Relaxed crystal structures

Ag2CdSiTeS3 (Cm), relaxed in B3LYP:
{"group": "Cm", "cell": {"a": 8.374, "b": 8.129, "c": 7.329, "beta": 123.76}, "sites": [["Ag", "4b", 0, 0.2233, 0], ["Cd", "2a", 0.494, 0, 0.4756], ["Si", "2a", 0.9645, 0, 0.4637], ["Te", "2a", 0.3292, 0, 0.7247], ["S", "2a", 0.8656, 0, 0.6787], ["S", "4b", 0.373, 0.2849, 0.255]]}

Cd4TeSe3 (Pmm2), relaxed in B3LYP:
{"group": "Pmm2", "cell": {"a": 4.489, "b": 8.981, "c": 6.336}, "sites": [["Cd", "1a", 0, 0, 0], ["Cd", "1b", 0, 0.5, 0.0321], ["Cd", "2h", 0.5, 0.2612, 0.5329], ["Te", "1c", 0.5, 0, 0.2756], ["Se", "1d", 0.5, 0.5, 0.274], ["Se", "2g", 0, 0.2573, 0.7749]]}

Mg2CdTeSe2 (Cmc21), relaxed in B3LYP:
{"group": "Cmc2_1", "cell": {"a": 13.288, "b": 7.618, "c": 7.181}, "sites": [["Mg", "8b", 0.1778, 0.1564, 0], ["Cd", "4a", 0, 0.3168, 0.4771], ["Te", "4a", 0, 0.3195, 0.8755], ["Se", "8b", 0.1741, 0.1603, 0.364]]}

Cu2CdGeTe2S2 (C2), relaxed in B3LYP:
{"group": "C2", "cell": {"a": 12.804, "b": 5.954, "c": 5.959, "beta": 115.93}, "sites": [["Cu", "4c", 0.2505, 0, 0.3015], ["Cd", "2a", 0, 0.4816, 0], ["Ge", "2b", 0, 0.0355, 0.5], ["Te", "4c", 0.1396, 0.7796, 0.8687], ["S", "4c", 0.126, 0.2401, 0.396]]}

Cu2CdSiTe4 (I-42m), relaxed in B3LYP:
{"group": "I-42m", "cell": {"a": 6.271, "c": 12.153}, "sites": [["Cu", "4d", 0, 0.5, 0.25], ["Cd", "2a", 0, 0, 0], ["Si", "2b", 0, 0, 0.5], ["Te", "8i", 0.2279, 0.2279, 0.3687]]}

Cu2CdGeTeSe3 (Cm), relaxed in B3LYP:
{"group": "Cm", "cell": {"a": 8.505, "b": 8.448, "c": 7.157, "beta": 125.74}, "sites": [["Cu", "4b", 0, 0.2372, 0], ["Cd", "2a", 0.4951, 0, 0.4805], ["Ge", "2a", 0.9805, 0, 0.483], ["Te", "2a", 0.3604, 0, 0.7631], ["Se", "2a", 0.8871, 0, 0.7461], ["Se", "4b", 0.3597, 0.2716, 0.225]]}

Cd4TeSe3 (P-43m), relaxed in B3LYP:
{"group": "P-43m", "cell": {"a": 6.347}, "sites": [["Cd", "4e", 0.2581, 0.2581, 0.2581], ["Te", "1a", 0, 0, 0], ["Se", "3c", 0, 0.5, 0.5]]}
